Relaxed point defects in SSe3Cd4 (I-42m)

Each is one defect in a periodic cell, named by the atoms that it adds and removes. Nearby atoms may have rearranged, and its site needn't be the most stable one. Unless it was free, the lattice is the bulk crystal's, which may come from another functional.

Br in place of one Se atom (BrCd24S6Se17, charge -1), relaxed in r2SCAN:
48
Lattice="3.035 -9.1049 -6.0668 3.035 9.1049 -6.0668 9.1049 -3.035 6.0668" pbc="T T T"
Se 6.116 -3.114 -9.156
Se 8.806 -0.193 -8.845
Cd 4.241 1.897 -7.875
Cd 4.504 -4.525 -7.602
Cd 7.044 -1.759 -6.988
Se 6.047 -6.139 -6.075
Se 12.105 -0.051 -6.056
Se 6.071 6.068 -6.055
S 9.088 -3.058 -5.956
Br 5.923 1.096 -5.928
Cd 5.018 -1.766 -5.113
Cd 13.818 -4.548 -4.603
Cd 4.544 4.43 -4.639
Cd 4.569 -7.726 -4.527
Cd 7.612 -4.584 -4.54
Cd 10.548 -1.573 -4.544
Cd 7.885 1.937 -4.266
Se 3.067 -5.985 -3.158
Se 3.293 -0.186 -3.249
Se 12.17 -3.092 -3.062
Se 9.052 -6.203 -3.012
Se 6.065 -3.11 -2.976
Se 9.067 -0.004 -2.973
Se 6.049 3.152 -2.851
Cd 1.63 -1.426 -1.6
Cd 10.7 -10.676 -1.451
Cd 7.426 -7.693 -1.515
Cd 10.623 -4.648 -1.536
Cd 4.548 1.389 -1.528
Cd 10.571 1.604 -1.459
Cd 4.583 -4.628 -1.425
Cd 7.445 -1.491 -1.432
Cd 7.563 4.742 -1.388
S 12.08 -6.117 -0.084
Se 9.173 -2.992 -0.054
S 0.083 -0.041 -0.052
S 6.185 -6.02 0.012
S 12.013 0.086 -0.038
S 5.964 -0.049 0.079
Se 9.04 3.085 0.07
Cd 10.613 -7.491 1.412
Cd 7.634 -4.492 1.458
Cd 10.813 -1.576 1.514
Cd 7.539 1.395 1.49
Cd 4.416 -1.425 1.646
Se 9.103 -6.036 3.044
Se 6.076 -3.003 3.026
Se 9.151 -0.097 2.994

Br in place of one Se atom (BrCd64S16Se47, charge +1), relaxed in r2SCAN:
128
Lattice="0 -12.1398 -12.1336 -12.1398 0 -12.1336 12.1398 0 -12.1336" pbc="T T T"
Cd -1.705 -10.431 -31.953
Br 0.002 -12.137 -30.336
Cd -4.557 -10.571 -28.859
Cd -1.567 -7.582 -28.858
Cd 1.71 -10.427 -28.711
Se -3.044 -12.107 -27.301
Se -0.03 -9.095 -27.301
Cd -7.55 -10.669 -25.753
Cd -1.47 -4.589 -25.754
Cd -1.473 -10.665 -25.707
Cd 4.609 -10.662 -25.735
Cd -4.6 -7.539 -25.745
Cd 1.477 -7.53 -25.737
S -6.07 -12.128 -24.269
S -0.001 -12.137 -24.251
Se -3.04 -9.1 -24.269
Se 3.03 -9.108 -24.274
Se 9.111 -9.109 -24.262
S -0.011 -6.069 -24.269
Cd -10.668 -10.664 -22.828
Cd -4.59 -10.669 -22.781
Cd 1.478 -10.661 -22.772
Cd 7.533 -10.664 -22.793
Cd -1.469 -7.55 -22.782
Cd -7.54 -7.539 -22.788
Cd 4.596 -7.542 -22.789
Cd -4.6 -4.6 -22.789
Cd 1.476 -4.607 -22.797
Cd -1.475 -1.47 -22.832
Se -9.098 -12.107 -21.237
Se -3.033 -12.136 -21.233
Se -12.11 -9.095 -21.238
Se -6.064 -9.099 -21.243
Se -0.003 -9.107 -21.234
Se 6.069 -9.107 -21.235
Se -3.041 -6.077 -21.244
Se 3.031 -6.069 -21.234
Se -0.031 -3.042 -21.241
Se -3.04 -0.028 -21.237
Cd 1.709 -1.711 -19.825
Cd -7.584 -10.572 -19.674
Cd -1.558 -10.581 -19.677
Cd 4.496 -10.575 -19.686
Cd -10.572 -7.582 -19.675
Cd -4.503 -7.637 -19.677
Cd 1.565 -7.644 -19.687
Cd 7.611 -7.609 -19.69
Cd -1.565 -4.558 -19.678
Cd -7.637 -4.501 -19.676
Cd 4.527 -4.527 -19.688
Cd -4.554 -1.567 -19.675
S -9.086 -9.085 -18.221
S -3.033 -9.107 -18.203
S 3.033 -9.107 -18.201
S 9.087 -9.085 -18.181
Se -6.068 -6.068 -18.216
Se 0.001 -6.088 -18.202
Se 6.069 -6.069 -18.188
S -3.049 -3.053 -18.223
S 3.05 -3.052 -18.178
Cd -4.496 -10.574 -16.713
Cd 1.558 -10.581 -16.722
Cd -7.608 -7.608 -16.708
Cd -1.565 -7.644 -16.713
Cd 4.502 -7.636 -16.723
Cd 1.564 -4.556 -16.721
Cd -10.575 -4.494 -16.713
Cd -4.527 -4.528 -16.71
Cd 7.636 -4.501 -16.723
Cd -7.644 -1.564 -16.713
Cd 4.553 -1.565 -16.723
Cd -1.71 -1.709 -16.576
Se 3.033 -12.136 -15.171
Se -6.068 -9.107 -15.168
Se 0.003 -9.106 -15.17
Se 6.064 -9.098 -15.163
Se -9.107 -6.067 -15.169
Se -3.03 -6.069 -15.168
Se 3.042 -6.076 -15.161
Se 9.097 -6.063 -15.163
Se -6.069 -3.03 -15.17
Se 0.031 -3.04 -15.165
Se 6.074 -3.04 -15.163
Se 3.043 -0.026 -15.166
Cd -1.478 -10.66 -13.628
Cd -4.595 -7.543 -13.607
Cd 1.469 -7.549 -13.618
Cd -7.544 -4.592 -13.608
Cd -1.476 -4.605 -13.603
Cd 4.599 -4.598 -13.611
Cd -10.662 -1.476 -13.627
Cd -4.608 -1.474 -13.604
Cd 1.474 -1.469 -13.57
Cd 7.548 -1.468 -13.62
S 0 -12.137 -12.154
Se 3.04 -9.099 -12.136
S -6.07 -6.068 -12.134
S 0.011 -6.068 -12.135
S 6.069 -6.069 -12.136
Se -9.11 -3.028 -12.129
Se -3.03 -3.028 -12.14
Se 3.04 -3.038 -12.133
Se 9.099 -3.039 -12.139
S 6.071 -0.009 -12.133
Cd -1.477 -7.528 -10.662
Cd -4.596 -4.592 -10.656
Cd -7.532 -1.473 -10.661
Cd 1.47 -4.588 -10.647
Cd -1.477 -1.475 -10.639
Cd 4.591 -1.468 -10.646
Se -3.032 -6.067 -9.101
Se 3.042 -6.062 -9.108
Se -6.071 -3.03 -9.1
Se 0.003 -3.031 -9.101
Se 6.065 -3.04 -9.109
Se 3.033 -0.002 -9.1
Cd -1.564 -4.493 -7.552
Cd -4.496 -1.563 -7.552
Cd 1.558 -1.556 -7.544
Se 0 -6.05 -6.068
S -3.033 -3.031 -6.067
S 3.033 -3.031 -6.069
Se -6.053 0 -6.067
Se 0 0.001 -6.068
Se 6.053 0 -6.069
Cd -1.558 -1.556 -4.588
Se -0.003 -3.031 -3.036
Se -3.033 -0.002 -3.037
